Relaxed structures from a DFT study of one W atom on free-standing monolayer 1H-MoS2 with one S vacancy in the upper face

They can include metastable forms and reference structures, such as a clean host or a free molecule. Learned potentials proposed many of the starting structures, and made any amorphous part.

A slab (Mo27S53W, net moment 2 μB), relaxed in r2SCAN+rVV10:
81
Lattice="14.2758 8.2421 0 -14.2758 8.2421 0 0 0 17" pbc="T T F"
S -1.614 13.412 5.827
W -1.504 14.516 7.652
S 11.172 8.145 7.844
S -0.036 16.446 7.795
S -1.601 2.733 7.88
S 1.607 2.709 7.91
S -3.178 5.502 7.935
S 0.004 5.504 7.927
S -11.101 8.24 7.943
S -1.589 8.278 7.95
S 9.511 10.968 7.941
S -6.348 5.507 7.955
S 3.177 5.49 7.968
S 6.352 5.491 8.007
S 4.758 8.235 7.985
S 7.921 8.212 7.986
S -7.937 8.252 7.978
S -4.753 8.277 7.969
S 1.581 8.268 7.964
S -9.51 10.989 7.981
S -6.343 10.999 8.001
S 3.16 10.996 7.982
S 6.334 10.982 7.967
S -3.141 11.084 7.986
S -0.026 11.073 7.972
S -4.76 13.734 8.043
S 1.505 13.75 8.038
S 4.744 13.737 7.97
Mo -1.542 0.894 9.402
Mo -0.002 3.626 9.446
Mo -12.749 9.099 9.438
Mo -3.163 3.644 9.473
Mo 3.156 3.642 9.513
Mo -6.34 3.662 9.501
Mo -11.116 6.418 9.532
Mo -7.935 6.412 9.521
Mo -4.75 6.419 9.505
Mo -1.587 6.415 9.487
Mo 1.576 6.412 9.504
Mo 4.748 6.402 9.543
Mo 9.538 9.134 9.499
Mo -9.539 9.158 9.53
Mo -6.35 9.16 9.538
Mo -3.155 9.198 9.519
Mo -0.015 9.194 9.514
Mo 3.17 9.163 9.532
Mo 6.35 9.157 9.535
Mo 4.756 11.908 9.53
Mo -1.563 12.055 9.519
Mo 6.335 3.658 9.557
Mo 7.924 6.409 9.582
Mo 11.06 6.45 9.629
Mo -4.756 11.911 9.564
Mo 1.579 11.905 9.551
Mo 0.092 14.822 9.656
S -1.539 2.676 10.996
S 1.519 2.657 11.019
S -3.157 5.476 11.041
S -0.011 5.459 11.026
S 9.531 10.976 11.04
S 4.727 2.74 11.093
S -9.518 5.504 11.08
S -6.331 5.495 11.062
S 3.136 5.477 11.075
S 6.319 5.489 11.118
S -11.208 8.249 11.056
S -7.948 8.236 11.087
S -1.584 8.246 11.058
S 1.564 8.247 11.067
S 4.755 8.243 11.092
S -4.737 8.251 11.072
S 7.961 8.268 11.094
S 11.19 8.313 11.066
S -6.349 10.975 11.109
S -3.116 11.044 11.073
S -0.034 11.032 11.076
S 3.177 10.987 11.097
S 6.357 11 11.077
S 1.616 13.744 11.135
S -1.536 13.876 11.125
S -4.79 13.704 11.173

A slab (Mo27S53W, net moment 2 μB), relaxed in r2SCAN+rVV10:
81
Lattice="14.2758 8.2421 0 -14.2758 8.2421 0 0 0 17" pbc="T T F"
S 10.923 8.88 6.594
S -1.125 13.263 6.594
S 14.126 8.156 6.774
S 1.572 2.721 6.974
S -1.61 2.936 6.957
W 11.877 6.858 7.009
S -11.133 8.243 6.974
S 1.737 13.623 6.957
S 4.768 2.753 7.066
S -4.859 2.887 7.116
S -9.47 5.467 7.077
S -6.357 5.535 7.134
S 0 5.549 7.077
S 3.177 5.481 7.092
S 6.378 5.508 7.138
S -3.203 5.562 7.11
S -1.589 8.239 7.138
S 1.615 8.212 7.134
S 4.765 8.226 7.137
S -7.941 8.253 7.092
S -4.769 8.257 7.137
S 7.906 8.251 7.125
S 0.07 10.834 7.116
S 3.215 10.929 7.11
S -6.317 11.012 7.138
S -3.177 10.965 7.125
S 6.34 10.989 7.139
S 9.744 5.626 7.282
Mo -1.665 1.028 8.312
Mo 0.057 14.529 8.313
Mo 1.429 0.825 8.426
Mo 3.142 3.612 8.598
Mo -3.187 3.717 8.627
Mo -0.005 3.662 8.553
Mo -9.577 9.157 8.598
Mo 9.488 9.251 8.608
Mo -1.52 11.835 8.608
Mo 1.625 11.866 8.627
Mo 3.169 14.65 8.553
Mo -6.385 3.72 8.704
Mo 6.336 3.658 8.664
Mo -7.953 6.434 8.664
Mo -4.774 6.437 8.698
Mo -1.594 6.409 8.674
Mo 1.595 6.38 8.665
Mo 4.75 6.383 8.674
Mo 7.937 6.441 8.717
Mo 0.029 9.096 8.704
Mo 3.187 9.132 8.698
Mo -6.373 9.165 8.674
Mo -3.174 9.156 8.695
Mo 6.342 9.158 8.696
Mo -4.729 11.896 8.717
Mo 4.753 11.9 8.674
Mo 11.084 6.4 9.154
S 1.486 2.581 10.065
S -1.541 2.677 10.075
S -11.297 8.239 10.065
S 1.548 13.812 10.075
S 4.704 2.716 10.177
S -4.763 2.795 10.208
S 0.003 5.43 10.186
S 3.154 5.41 10.203
S -9.572 5.53 10.187
S -3.172 5.493 10.235
S 6.32 5.481 10.235
S 4.765 8.207 10.249
S -8.013 8.268 10.203
S -4.785 8.266 10.249
S 7.963 8.287 10.233
S 11.209 8.469 10.161
S -6.369 10.975 10.235
S -3.118 10.996 10.233
S 0.039 10.963 10.208
S 3.17 10.991 10.236
S -1.338 13.716 10.161
S -6.381 5.545 10.256
S -1.59 8.217 10.254
S 1.612 8.186 10.256
S 6.321 10.999 10.254
S 9.341 5.394 10.406

A slab (Mo27S53W, net moment 2 μB), relaxed in r2SCAN+rVV10:
81
Lattice="14.2758 8.2421 0 -14.2758 8.2421 0 0 0 17" pbc="T T F"
S -0.099 0.627 6.446
S 1.856 13.377 6.771
S -1.672 2.973 6.936
S 1.64 2.981 6.916
S -11.232 8.202 6.895
S 4.878 13.621 7.011
S 4.754 2.768 7.056
S -6.339 5.451 7.134
S -3.219 5.549 7.109
S -0.008 5.626 7.065
S 3.205 5.57 7.12
S -7.963 8.215 7.066
S -4.796 8.239 7.123
S 11.078 8.168 7.124
S -1.621 8.265 7.138
S -0.052 10.934 7.139
S 3.212 10.881 7.141
S 9.497 10.942 7.149
S -6.353 10.985 7.133
S 6.352 5.507 7.158
S 4.8 8.241 7.192
S 7.971 8.236 7.205
S 1.606 8.265 7.16
S 6.375 10.929 7.174
S -3.172 11.002 7.178
S -4.754 13.706 7.17
Mo 0.706 15.259 7.477
S -1.326 13.896 7.583
Mo -1.509 1.086 8.385
Mo 1.434 1.155 8.351
Mo 3.227 14.539 8.429
Mo -0.006 3.749 8.533
Mo -9.612 9.141 8.546
Mo -3.195 3.698 8.636
Mo 3.162 3.697 8.614
Mo -7.962 6.381 8.64
Mo 1.561 11.791 8.634
Mo -4.791 6.413 8.687
Mo -1.613 6.432 8.667
Mo 1.587 6.429 8.678
Mo 4.769 6.412 8.725
Mo 7.938 6.384 8.737
Mo -6.404 9.135 8.66
Mo -3.223 9.142 8.701
Mo -0.018 9.134 8.711
Mo 3.199 9.136 8.743
Mo 9.594 9.134 8.721
Mo -7.962 11.884 8.668
Mo -4.786 11.882 8.729
Mo 4.769 11.879 8.684
Mo 7.939 11.879 8.719
Mo 6.378 9.137 8.763
Mo -1.571 11.804 8.782
Mo -3.255 14.564 8.817
W -0.662 15.296 9.486
S 1.34 13.943 9.824
S -11.346 8.234 9.927
S -1.522 2.747 10.081
S 1.503 2.74 10.107
S -6.386 5.5 10.238
S -3.187 5.495 10.227
S -0.017 5.487 10.189
S 3.153 5.469 10.235
S -8.067 8.235 10.158
S -4.833 8.23 10.243
S 11.494 8.231 10.234
S -9.588 10.918 10.16
S -6.41 10.941 10.239
S 4.672 13.761 10.176
S -4.705 2.737 10.254
S 6.325 5.446 10.267
S -1.625 8.221 10.252
S 1.578 8.217 10.27
S 4.779 8.222 10.312
S 8.008 8.225 10.297
S -3.218 10.914 10.293
S 0.04 10.936 10.285
S 3.156 11.012 10.256
S 6.345 10.994 10.284
S -4.842 13.68 10.336
S -1.81 13.519 10.555

A slab (Mo27S53W, net moment 2 μB), relaxed in r2SCAN+rVV10:
81
Lattice="14.2758 8.2421 0 -14.2758 8.2421 0 0 0 17" pbc="T T F"
S 0.081 0.545 6.468
S -1.881 13.383 6.718
S 1.647 2.937 6.932
S -1.651 2.958 6.899
S 11.212 8.186 6.889
S -0.01 5.603 7.048
S 7.939 8.206 7.046
S 9.502 10.996 7.038
S -4.907 13.612 6.989
S 6.314 5.441 7.111
S -6.375 5.495 7.137
S 3.193 5.531 7.09
S -3.224 5.554 7.097
S -11.095 8.163 7.122
S -1.624 8.25 7.132
S 4.772 8.227 7.101
S 1.6 8.252 7.116
S -9.519 10.933 7.13
S -6.397 10.917 7.148
S -3.23 10.874 7.114
S 0.035 10.927 7.113
S 6.329 10.977 7.114
S -7.988 8.222 7.185
S -4.818 8.228 7.165
S 3.151 10.994 7.159
S 4.723 13.704 7.164
S 1.29 13.909 7.613
W -0.746 15.219 7.574
Mo -1.464 1.142 8.351
Mo 1.502 1.063 8.401
Mo -3.266 14.517 8.422
Mo -0.013 3.729 8.523
Mo 9.585 9.128 8.53
Mo -3.18 3.683 8.593
Mo 3.175 3.684 8.622
Mo 1.591 6.419 8.647
Mo 7.934 6.37 8.62
Mo 6.379 9.125 8.639
Mo -1.579 11.794 8.606
Mo 7.942 11.873 8.648
Mo -7.955 6.373 8.721
Mo -4.787 6.4 8.7
Mo -1.606 6.416 8.655
Mo 4.766 6.401 8.665
Mo -9.601 9.13 8.709
Mo -6.394 9.125 8.737
Mo -3.216 9.124 8.713
Mo -0.007 9.125 8.685
Mo 3.201 9.131 8.679
Mo -7.959 11.869 8.696
Mo -4.793 11.867 8.657
Mo 4.763 11.873 8.713
Mo 1.551 11.79 8.768
Mo 3.232 14.566 8.82
Mo 0.658 15.347 9.565
S -1.364 13.929 9.794
S 11.312 8.214 9.919
S -1.528 2.73 10.1
S 1.505 2.738 10.079
S 8.038 8.224 10.141
S 9.566 10.907 10.14
S 4.694 2.734 10.239
S -6.34 5.435 10.247
S -3.173 5.458 10.211
S -0.005 5.477 10.17
S 3.164 5.485 10.209
S 6.36 5.489 10.217
S -11.441 8.236 10.242
S -1.599 8.207 10.244
S 1.6 8.212 10.228
S 4.808 8.218 10.221
S 6.389 10.93 10.219
S -3.174 11.002 10.222
S -4.711 13.739 10.164
S -8.013 8.215 10.28
S -4.793 8.212 10.285
S -0.065 10.931 10.259
S 3.198 10.899 10.276
S -6.363 10.981 10.26
S 4.827 13.668 10.324
S 1.795 13.502 10.532

A slab (Mo27S53W, net moment 2 μB), relaxed in r2SCAN+rVV10:
81
Lattice="14.2758 8.2421 0 -14.2758 8.2421 0 0 0 17" pbc="T T F"
S 10.818 8.364 5.827
W 11.831 7.912 7.652
S -1.626 13.833 7.843
S -0.04 16.459 7.796
S 1.596 2.737 7.944
S -11.116 8.266 7.91
S -0.011 10.981 7.941
S 3.186 10.968 7.935
S 1.577 13.718 7.881
S 4.779 13.723 7.927
S -1.605 2.656 8.039
S -6.314 5.464 7.964
S -3.162 5.467 7.982
S 0.003 5.469 7.969
S 3.188 5.471 7.978
S 6.364 5.479 8.001
S -7.922 8.235 7.968
S -4.755 8.232 7.985
S -1.587 8.223 7.967
S 1.606 8.22 7.955
S 4.802 8.216 7.969
S 8.04 8.209 7.987
S 9.587 10.912 7.973
S -9.504 10.983 7.982
S -6.334 10.984 8.007
S -3.193 10.982 7.986
S 6.385 10.956 7.95
S -4.751 13.724 8.043
Mo 1.516 0.881 9.439
Mo 0.014 14.688 9.402
Mo 3.15 14.656 9.446
Mo 0.01 3.635 9.532
Mo 3.172 3.631 9.53
Mo -7.924 6.388 9.504
Mo -4.745 6.392 9.532
Mo -1.575 6.393 9.53
Mo 1.596 6.393 9.521
Mo 4.769 6.392 9.538
Mo -9.534 9.141 9.513
Mo -6.347 9.139 9.543
Mo -3.16 9.15 9.535
Mo 0.012 9.149 9.501
Mo 3.195 9.148 9.505
Mo 6.399 9.14 9.519
Mo 9.67 9.09 9.52
Mo -1.586 11.922 9.498
Mo 1.584 11.91 9.473
Mo 4.773 11.89 9.487
Mo 7.965 11.861 9.514
Mo -3.166 3.644 9.551
Mo 7.948 6.397 9.564
Mo -7.93 11.887 9.557
Mo -4.753 11.887 9.582
Mo -3.15 14.583 9.628
Mo -1.382 0.897 9.658
S -11.204 8.216 11.02
S 0.006 10.995 11.039
S 3.174 10.998 11.041
S 4.732 13.732 11.026
S 1.558 13.8 10.996
S 1.55 2.64 11.056
S -1.554 2.757 11.136
S -6.341 5.459 11.067
S -3.162 5.487 11.097
S 0.018 5.477 11.08
S 3.169 5.47 11.087
S 6.34 5.485 11.109
S -7.954 8.207 11.075
S -4.749 8.225 11.092
S -1.561 8.235 11.076
S 1.604 8.24 11.062
S 4.788 8.243 11.072
S 11.26 8.202 11.126
S 8.017 8.25 11.074
S 9.548 10.926 11.077
S -9.529 10.953 11.093
S -6.352 10.957 11.117
S -3.124 10.99 11.094
S 6.36 10.976 11.059
S -1.471 13.763 11.066
S -4.792 13.713 11.173

A slab (Mo27S53W, net moment 2 μB), relaxed in r2SCAN+rVV10:
81
Lattice="14.2758 8.2421 0 -14.2758 8.2421 0 0 0 17" pbc="T T F"
S -13.952 8.418 5.822
W -0.613 16.115 7.667
S 11.225 8.234 7.911
S -1.519 13.822 7.911
S 1.518 2.64 7.962
S -1.62 2.745 8.024
S -4.75 2.753 8.026
S 3.153 5.447 7.996
S -6.346 5.482 8.015
S -3.181 5.484 8.024
S -0.008 5.481 8.007
S 6.345 5.476 7.992
S -11.217 8.213 7.962
S -7.968 8.225 7.996
S -4.77 8.232 8.008
S -1.587 8.227 8.012
S 1.588 8.224 8.014
S 4.758 8.214 8.008
S 7.957 8.24 8.002
S -9.549 10.955 7.984
S -6.347 10.976 7.992
S -3.147 10.989 8.002
S 0.023 10.97 8.026
S 3.173 10.964 8.024
S 6.345 10.973 8.012
S -4.732 13.736 7.995
S 1.581 13.685 8.024
S 4.756 13.713 8.007
Mo -0.014 3.629 9.546
Mo 3.13 3.593 9.535
Mo 7.948 6.4 9.543
Mo -12.894 9.025 9.453
Mo -9.585 9.132 9.535
Mo -7.946 11.881 9.54
Mo -4.746 11.902 9.543
Mo 3.15 14.634 9.546
Mo -3.117 14.669 9.535
Mo -1.603 0.982 9.618
Mo -3.183 3.669 9.604
Mo -7.943 6.398 9.558
Mo -4.766 6.407 9.573
Mo -1.591 6.4 9.573
Mo 1.583 6.382 9.558
Mo 4.752 6.37 9.551
Mo -6.37 9.148 9.551
Mo -0.002 9.139 9.572
Mo 3.179 9.129 9.572
Mo 6.354 9.134 9.559
Mo -3.174 9.154 9.559
Mo 9.558 9.154 9.558
Mo -1.555 11.919 9.558
Mo 1.599 11.869 9.603
Mo 4.761 11.883 9.573
Mo 7.928 11.889 9.573
Mo 0.062 14.581 9.619
S 1.504 2.59 11.054
S 3.156 5.427 11.1
S -6.358 5.489 11.123
S -3.18 5.508 11.142
S 0.007 5.465 11.111
S 6.351 5.468 11.097
S -11.267 8.227 11.054
S -7.984 8.238 11.1
S -1.596 8.233 11.125
S 1.588 8.21 11.123
S 4.77 8.198 11.115
S 7.959 8.23 11.103
S 11.149 8.223 11.13
S -4.778 8.25 11.115
S -9.554 10.952 11.09
S -6.351 10.985 11.097
S -3.155 10.996 11.103
S -0.014 10.972 11.134
S 3.194 10.952 11.142
S 6.345 10.962 11.125
S 9.508 10.962 11.134
S -4.725 13.74 11.086
S 4.75 13.734 11.111
S -1.567 13.762 11.13
S -1.544 2.781 11.178
S 1.649 13.733 11.177
